Relaxed structures from a DFT study of N on C's site at the Si core of the Lomer edge dislocation in SiC (F-43m)

They can include metastable forms and reference structures, such as a clean host or a free molecule. Learned potentials proposed many of the starting structures, and made any amorphous part.

The defect in the perfect supercell (C287NSi288, charge -1), relaxed in r2SCAN:
576
Lattice="16.0065 -15.0911 0 16.0065 15.0911 0 0 0 12.3218" pbc="T T T"
C 16.006 -13.206 0.001
Si 17.786 -12.576 0.001
C 12.45 -10.692 0.001
C 17.785 -10.69 0.001
Si 14.228 -10.062 0.001
Si 19.564 -10.061 0
C 8.893 -8.176 0.002
C 14.228 -8.176 0.001
C 19.565 -8.174 -0.001
Si 10.671 -7.546 0.001
Si 16.007 -7.546 0.001
Si 21.342 -7.546 0.001
C 10.671 -5.66 0.001
C 16.008 -5.66 0
C 21.345 -5.658 -0.001
Si 7.114 -5.031 0.001
Si 12.45 -5.031 0.001
Si 17.785 -5.03 0
Si 23.118 -5.035 0.005
C 7.114 -3.145 0.001
C 12.45 -3.145 0
C 17.787 -3.144 -0.001
Si 3.557 -2.516 0.002
Si 8.893 -2.516 0.001
Si 14.228 -2.515 0
Si 19.562 -2.514 -0.001
Si 24.887 -2.505 0.022
C 3.557 -0.63 0.001
C 8.893 -0.629 0
C 14.228 -0.629 0
C 19.564 -0.629 0
C 30.232 -0.631 0.002
Si 0.001 0 0.002
Si 5.336 -0.001 0.001
Si 10.671 -0.001 0
Si 16.006 0 0
Si 21.339 0.002 0.002
Si 26.68 0.003 0.006
C 5.336 1.886 0.001
C 10.671 1.887 0
C 16.007 1.886 0
C 21.342 1.885 0.001
C 26.678 1.883 0.002
Si 7.114 2.514 0
Si 12.449 2.515 0
Si 17.784 2.515 0.001
Si 23.119 2.515 0.001
Si 28.457 2.515 0.004
C 7.115 4.403 0
C 12.449 4.403 0
C 17.785 4.401 0.001
C 23.122 4.399 0.002
Si 8.892 5.029 0
Si 14.228 5.029 0
Si 19.563 5.03 0.002
Si 24.899 5.03 0.002
C 8.893 6.92 0
C 14.228 6.917 0.001
C 19.564 6.916 0.002
Si 16.008 7.544 0.002
Si 21.343 7.545 0.002
C 16.006 9.431 0.002
C 21.342 9.431 0.002
Si 12.455 10.057 0.001
Si 17.786 10.06 0.002
C 17.784 11.946 0.002
Si 15.119 -12.576 1.542
C 15.118 -10.69 1.541
C 20.453 -10.69 1.54
Si 11.561 -10.062 1.542
Si 16.896 -10.061 1.541
C 11.561 -8.176 1.542
C 16.897 -8.175 1.54
C 22.232 -8.174 1.54
Si 8.004 -7.547 1.542
Si 13.339 -7.546 1.541
Si 18.675 -7.546 1.54
C 8.004 -5.661 1.542
C 13.34 -5.66 1.541
C 18.676 -5.659 1.539
C 24.01 -5.66 1.54
Si 9.782 -5.031 1.542
Si 15.118 -5.031 1.54
Si 20.453 -5.032 1.54
Si 25.786 -5.035 1.546
C 4.446 -3.145 1.542
C 9.782 -3.145 1.541
C 15.119 -3.144 1.54
C 20.46 -3.145 1.536
C 25.792 -3.147 1.524
Si 6.225 -2.516 1.542
Si 11.561 -2.516 1.54
Si 16.897 -2.515 1.54
Si 22.235 -2.514 1.543
Si 27.57 -2.512 1.546
C 0.888 -0.63 1.542
C 6.225 -0.629 1.541
C 11.56 -0.629 1.54
C 16.897 -0.629 1.54
C 22.234 -0.631 1.539
C 27.567 -0.629 1.542
Si 2.668 -0.001 1.542
Si 8.003 -0.001 1.54
Si 13.339 0 1.54
Si 18.674 0 1.541
Si 24.009 -0.004 1.544
Si 29.349 0.002 1.545
C 2.667 1.886 1.541
C 8.003 1.887 1.54
C 13.339 1.887 1.54
C 18.675 1.886 1.541
C 24.013 1.88 1.539
C 29.346 1.886 1.542
Si 4.446 2.514 1.541
Si 9.782 2.515 1.54
Si 15.117 2.515 1.54
Si 20.452 2.515 1.542
Si 25.79 2.515 1.543
C 9.782 4.403 1.54
C 15.117 4.402 1.541
C 20.453 4.4 1.542
C 25.789 4.399 1.542
Si 6.225 5.029 1.541
Si 11.56 5.031 1.538
Si 16.896 5.029 1.542
Si 22.232 5.029 1.542
C 11.559 6.924 1.537
C 16.896 6.916 1.542
C 22.232 6.915 1.542
Si 8.002 7.541 1.542
Si 13.341 7.545 1.541
Si 18.675 7.544 1.542
C 13.337 9.433 1.54
C 18.674 9.431 1.542
Si 15.119 10.059 1.541
Si 20.453 10.059 1.542
C 15.111 11.946 1.54
Si 16.895 12.576 1.541
C 16.007 -13.205 3.082
Si 17.786 -12.576 3.082
C 12.45 -10.69 3.082
C 17.785 -10.69 3.081
Si 14.229 -10.06 3.082
Si 19.564 -10.062 3.081
C 8.893 -8.176 3.082
C 14.229 -8.175 3.081
C 19.564 -8.175 3.08
Si 10.672 -7.546 3.082
Si 16.007 -7.546 3.081
Si 21.341 -7.547 3.08
C 10.672 -5.66 3.081
C 16.008 -5.659 3.08
C 21.343 -5.66 3.08
Si 7.114 -5.031 3.082
Si 12.45 -5.031 3.081
Si 17.785 -5.031 3.08
Si 23.118 -5.032 3.083
C 7.114 -3.145 3.082
C 12.45 -3.144 3.081
C 17.789 -3.144 3.079
C 23.123 -3.146 3.079
C 28.454 -3.144 3.081
Si 3.556 -2.516 3.082
Si 8.892 -2.516 3.081
Si 14.229 -2.515 3.081
Si 19.566 -2.515 3.08
Si 24.895 -2.514 3.081
C 3.556 -0.63 3.082
C 8.892 -0.629 3.081
C 14.229 -0.629 3.08
C 19.565 -0.63 3.08
C 24.902 -0.631 3.08
C 30.235 -0.629 3.082
Si 0.001 0.001 3.082
Si 5.335 -0.001 3.081
Si 10.671 0 3.081
Si 16.006 0 3.08
Si 21.341 0 3.081
Si 26.679 0.003 3.085
C 5.335 1.886 3.081
C 10.671 1.887 3.08
C 16.007 1.886 3.081
C 21.344 1.884 3.081
C 26.678 1.886 3.082
Si 7.114 2.514 3.081
Si 12.448 2.516 3.08
Si 17.784 2.515 3.081
Si 23.121 2.513 3.082
Si 28.457 2.516 3.083
C 7.114 4.401 3.08
C 12.448 4.404 3.08
C 17.785 4.401 3.082
C 23.122 4.398 3.081
Si 8.892 5.028 3.08
Si 14.228 5.031 3.081
Si 19.564 5.03 3.082
Si 24.899 5.029 3.082
C 8.892 6.917 3.08
C 14.227 6.918 3.081
C 19.564 6.916 3.082
Si 10.669 7.545 3.081
Si 16.006 7.545 3.081
Si 21.342 7.544 3.082
C 10.67 9.433 3.08
C 16.005 9.432 3.082
C 21.342 9.43 3.082
Si 12.449 10.06 3.081
Si 17.785 10.06 3.082
C 17.783 11.946 3.081
Si 14.228 12.578 3.083
Si 15.119 -12.576 4.622
C 15.118 -10.69 4.622
C 20.453 -10.69 4.621
Si 11.561 -10.061 4.623
Si 16.896 -10.061 4.621
C 11.561 -8.175 4.622
C 16.896 -8.175 4.621
C 22.231 -8.175 4.62
Si 8.004 -7.547 4.622
Si 13.339 -7.546 4.621
Si 18.674 -7.547 4.621
C 8.004 -5.661 4.622
C 13.34 -5.66 4.621
C 18.675 -5.66 4.62
C 24.01 -5.66 4.621
Si 9.782 -5.032 4.622
Si 15.118 -5.031 4.621
Si 20.453 -5.032 4.62
Si 25.787 -5.033 4.62
C 4.445 -3.145 4.622
C 9.782 -3.145 4.621
C 15.12 -3.144 4.62
C 20.455 -3.145 4.62
C 25.79 -3.146 4.622
Si 6.224 -2.517 4.622
Si 11.561 -2.516 4.621
Si 16.898 -2.515 4.62
Si 22.231 -2.516 4.621
Si 27.569 -2.513 4.623
C 0.889 -0.63 4.622
C 6.224 -0.63 4.622
C 11.56 -0.629 4.621
C 16.897 -0.629 4.62
C 22.233 -0.631 4.622
C 27.568 -0.629 4.622
Si 2.668 -0.001 4.622
Si 8.003 -0.001 4.621
Si 13.339 0 4.62
Si 18.675 -0.001 4.621
Si 24.01 0 4.622
Si 29.347 0.001 4.622
C 2.668 1.886 4.622
C 8.003 1.886 4.621
C 13.338 1.888 4.62
C 18.675 1.885 4.621
C 24.011 1.884 4.622
C 29.346 1.886 4.623
Si 4.447 2.514 4.621
Si 9.781 2.514 4.62
Si 15.117 2.515 4.621
Si 20.454 2.514 4.622
Si 25.789 2.515 4.622
C 9.781 4.402 4.62
C 15.117 4.402 4.621
C 20.454 4.4 4.622
C 25.789 4.4 4.623
Si 6.224 5.028 4.62
Si 11.56 5.03 4.621
Si 16.896 5.03 4.622
Si 22.232 5.027 4.622
C 11.559 6.918 4.621
C 16.895 6.917 4.622
C 22.232 6.914 4.623
Si 8.003 7.543 4.621
Si 13.339 7.544 4.621
Si 18.675 7.544 4.622
C 13.337 9.433 4.622
C 18.673 9.431 4.622
Si 15.118 10.06 4.622
Si 20.453 10.059 4.622
C 15.115 11.947 4.622
Si 16.896 12.575 4.622
C 16.007 -13.205 6.162
Si 17.786 -12.576 6.162
C 12.45 -10.69 6.162
C 17.785 -10.69 6.162
Si 14.229 -10.061 6.162
Si 19.563 -10.062 6.161
C 8.893 -8.176 6.163
C 14.229 -8.175 6.162
C 19.564 -8.175 6.161
Si 10.671 -7.546 6.162
Si 16.007 -7.546 6.161
Si 21.341 -7.547 6.16
C 10.672 -5.66 6.162
C 16.008 -5.66 6.161
C 21.343 -5.66 6.16
Si 7.114 -5.032 6.162
Si 12.45 -5.031 6.162
Si 17.785 -5.031 6.161
Si 23.117 -5.033 6.158
C 7.114 -3.145 6.162
C 12.45 -3.144 6.161
C 17.788 -3.144 6.161
C 23.123 -3.146 6.162
C 28.454 -3.145 6.164
Si 3.556 -2.516 6.163
Si 8.893 -2.516 6.162
Si 14.229 -2.515 6.16
Si 19.565 -2.515 6.161
Si 24.896 -2.512 6.162
C 3.556 -0.63 6.162
C 8.892 -0.629 6.161
C 14.228 -0.629 6.161
C 19.566 -0.63 6.162
C 24.902 -0.631 6.164
C 30.234 -0.629 6.163
Si 0.001 0.001 6.163
Si 5.335 -0.001 6.162
Si 10.671 -0.001 6.161
Si 16.006 0 6.161
Si 21.341 0 6.161
Si 26.678 0.002 6.16
C 5.335 1.886 6.162
C 10.671 1.887 6.161
C 16.007 1.886 6.161
C 21.343 1.884 6.163
C 26.678 1.885 6.163
Si 7.114 2.514 6.161
Si 12.449 2.516 6.161
Si 17.785 2.515 6.161
Si 23.12 2.512 6.163
Si 28.457 2.517 6.163
C 7.114 4.401 6.161
C 12.448 4.404 6.162
C 17.785 4.401 6.162
C 23.122 4.398 6.164
Si 8.892 5.029 6.161
Si 14.227 5.03 6.161
Si 19.563 5.03 6.162
Si 24.9 5.03 6.163
C 8.892 6.916 6.161
C 14.227 6.918 6.162
C 19.564 6.916 6.162
Si 10.669 7.544 6.16
Si 16.006 7.545 6.162
Si 21.343 7.544 6.162
C 10.67 9.433 6.162
C 16.005 9.432 6.163
C 21.342 9.431 6.162
Si 12.449 10.061 6.162
Si 17.785 10.06 6.163
C 17.782 11.946 6.164
Si 14.228 12.577 6.162
Si 15.119 -12.576 7.702
C 15.117 -10.69 7.702
C 20.453 -10.69 7.701
Si 11.561 -10.062 7.702
Si 16.896 -10.061 7.702
C 11.561 -8.176 7.703
C 16.897 -8.175 7.702
C 22.231 -8.175 7.7
Si 8.004 -7.547 7.703
Si 13.339 -7.546 7.702
Si 18.675 -7.546 7.701
C 8.004 -5.661 7.703
C 13.34 -5.66 7.702
C 18.676 -5.659 7.701
C 24.01 -5.66 7.701
Si 9.782 -5.031 7.702
Si 15.118 -5.031 7.701
Si 20.453 -5.032 7.7
Si 25.786 -5.035 7.697
C 4.446 -3.145 7.703
C 9.782 -3.145 7.702
C 15.118 -3.144 7.701
C 20.459 -3.145 7.704
C 25.792 -3.147 7.719
Si 6.225 -2.516 7.702
Si 11.561 -2.516 7.701
Si 16.896 -2.515 7.701
Si 22.235 -2.514 7.699
Si 27.57 -2.512 7.697
C 0.888 -0.63 7.703
C 6.224 -0.629 7.702
C 11.56 -0.629 7.701
C 16.896 -0.629 7.701
C 22.234 -0.631 7.704
C 27.567 -0.63 7.703
Si 2.668 -0.001 7.703
Si 8.003 -0.001 7.702
Si 13.339 0 7.701
Si 18.674 0 7.701
Si 24.009 -0.005 7.7
Si 29.349 0.002 7.701
C 2.667 1.886 7.702
C 8.003 1.886 7.701
C 13.339 1.887 7.701
C 18.674 1.886 7.702
C 24.013 1.879 7.707
C 29.346 1.885 7.703
Si 4.446 2.514 7.702
Si 9.782 2.515 7.702
Si 15.117 2.515 7.701
Si 20.452 2.514 7.702
Si 25.79 2.515 7.703
C 9.782 4.403 7.701
C 15.117 4.402 7.701
C 20.453 4.4 7.702
C 25.789 4.399 7.704
Si 6.225 5.029 7.701
Si 11.56 5.03 7.702
Si 16.896 5.029 7.702
Si 22.232 5.029 7.703
C 11.558 6.923 7.704
C 16.896 6.916 7.702
C 22.232 6.915 7.703
Si 8.002 7.541 7.698
Si 13.34 7.544 7.703
Si 18.675 7.544 7.702
C 13.337 9.433 7.704
C 18.674 9.431 7.703
Si 15.119 10.059 7.703
Si 20.453 10.059 7.703
C 15.11 11.946 7.706
Si 16.895 12.575 7.704
C 16.005 -13.206 9.243
Si 17.785 -12.576 9.243
C 12.449 -10.692 9.243
C 17.785 -10.69 9.242
Si 14.228 -10.061 9.243
Si 19.564 -10.061 9.242
C 8.893 -8.176 9.243
C 14.229 -8.176 9.242
C 19.565 -8.174 9.241
Si 10.671 -7.546 9.243
Si 16.007 -7.546 9.242
Si 21.341 -7.547 9.239
C 10.672 -5.66 9.242
C 16.008 -5.66 9.242
C 21.345 -5.659 9.241
Si 7.114 -5.031 9.243
Si 12.45 -5.031 9.242
Si 17.785 -5.031 9.241
Si 23.118 -5.034 9.237
C 7.114 -3.145 9.242
C 12.45 -3.145 9.242
C 17.787 -3.144 9.241
C 28.437 -3.147 9.249
Si 3.557 -2.516 9.243
Si 8.893 -2.516 9.242
Si 14.228 -2.515 9.241
Si 19.563 -2.514 9.241
Si 24.885 -2.508 9.221
C 3.557 -0.629 9.243
C 8.893 -0.629 9.242
C 14.228 -0.629 9.241
C 19.564 -0.629 9.242
C 30.232 -0.631 9.243
Si 0.001 0 9.243
Si 5.336 -0.001 9.242
Si 10.671 0 9.242
Si 16.006 0 9.241
Si 21.338 0.002 9.241
Si 26.681 0.004 9.239
C 5.336 1.886 9.242
C 10.671 1.887 9.241
C 16.006 1.886 9.241
C 21.342 1.885 9.243
C 26.678 1.882 9.244
Si 7.114 2.515 9.242
Si 12.449 2.515 9.241
Si 17.784 2.515 9.242
Si 23.119 2.515 9.244
Si 28.456 2.515 9.242
C 7.114 4.403 9.241
C 12.449 4.403 9.242
C 17.785 4.401 9.242
C 23.121 4.399 9.243
Si 8.892 5.029 9.241
Si 14.228 5.029 9.242
Si 19.563 5.03 9.243
Si 24.899 5.029 9.243
C 8.893 6.92 9.241
C 14.228 6.917 9.242
C 19.564 6.916 9.243
Si 10.669 7.544 9.245
Si 16.008 7.544 9.242
Si 21.342 7.544 9.243
C 10.667 9.449 9.248
C 16.006 9.431 9.243
C 21.342 9.431 9.243
Si 12.454 10.056 9.242
Si 17.786 10.06 9.243
C 17.784 11.946 9.243
Si 14.228 12.578 9.247
C 23.135 -3.147 9.253
C 24.907 -0.644 9.255
Si 15.117 -12.578 10.784
C 15.116 -10.693 10.783
C 20.454 -10.688 10.782
Si 11.561 -10.062 10.784
Si 16.896 -10.062 10.782
C 11.561 -8.176 10.783
C 16.896 -8.175 10.782
C 22.235 -8.168 10.781
Si 8.004 -7.547 10.784
Si 13.339 -7.547 10.782
Si 18.674 -7.547 10.781
C 8.004 -5.661 10.783
C 13.339 -5.66 10.782
C 18.676 -5.659 10.781
C 24.018 -5.641 10.782
Si 25.789 -5.057 10.78
Si 9.782 -5.032 10.783
Si 15.118 -5.031 10.782
Si 20.453 -5.031 10.781
C 4.446 -3.145 10.783
C 9.782 -3.145 10.782
C 15.118 -3.144 10.781
C 20.456 -3.144 10.781
N 25.789 -3.145 10.783
Si 6.225 -2.516 10.783
Si 11.561 -2.516 10.782
Si 16.896 -2.515 10.781
Si 22.227 -2.512 10.781
Si 27.592 -2.508 10.785
C 0.888 -0.63 10.783
C 6.225 -0.629 10.782
C 11.56 -0.629 10.782
C 16.896 -0.629 10.781
C 22.232 -0.63 10.782
C 27.552 -0.644 10.783
Si 2.669 0 10.783
Si 8.004 -0.001 10.782
Si 13.339 0 10.781
Si 18.673 0 10.782
Si 24.005 0.003 10.784
Si 29.348 -0.005 10.783
C 2.668 1.886 10.783
C 8.003 1.887 10.782
C 13.339 1.887 10.781
C 18.674 1.886 10.782
C 24.011 1.882 10.783
C 29.34 1.88 10.784
Si 4.448 2.515 10.782
Si 9.782 2.514 10.781
Si 15.118 2.514 10.782
Si 20.452 2.515 10.783
Si 25.789 2.514 10.783
C 9.782 4.403 10.781
C 15.117 4.401 10.782
C 20.453 4.401 10.783
C 25.789 4.398 10.784
Si 6.227 5.031 10.781
Si 11.561 5.029 10.782
Si 16.897 5.029 10.782
Si 22.231 5.029 10.783
C 11.56 6.92 10.782
C 16.896 6.916 10.783
C 22.232 6.915 10.783
Si 8.008 7.544 10.782
Si 13.342 7.542 10.782
Si 18.675 7.544 10.783
C 13.339 9.431 10.783
C 18.674 9.431 10.783
Si 15.122 10.058 10.783
Si 20.454 10.059 10.783
C 15.114 11.945 10.783
Si 16.898 12.575 10.783
C 23.137 -3.147 12.31
C 28.439 -3.147 12.317
C 24.907 -0.642 12.311
Si 10.668 7.544 12.318
C 10.667 9.45 12.316
Si 14.229 12.578 12.32
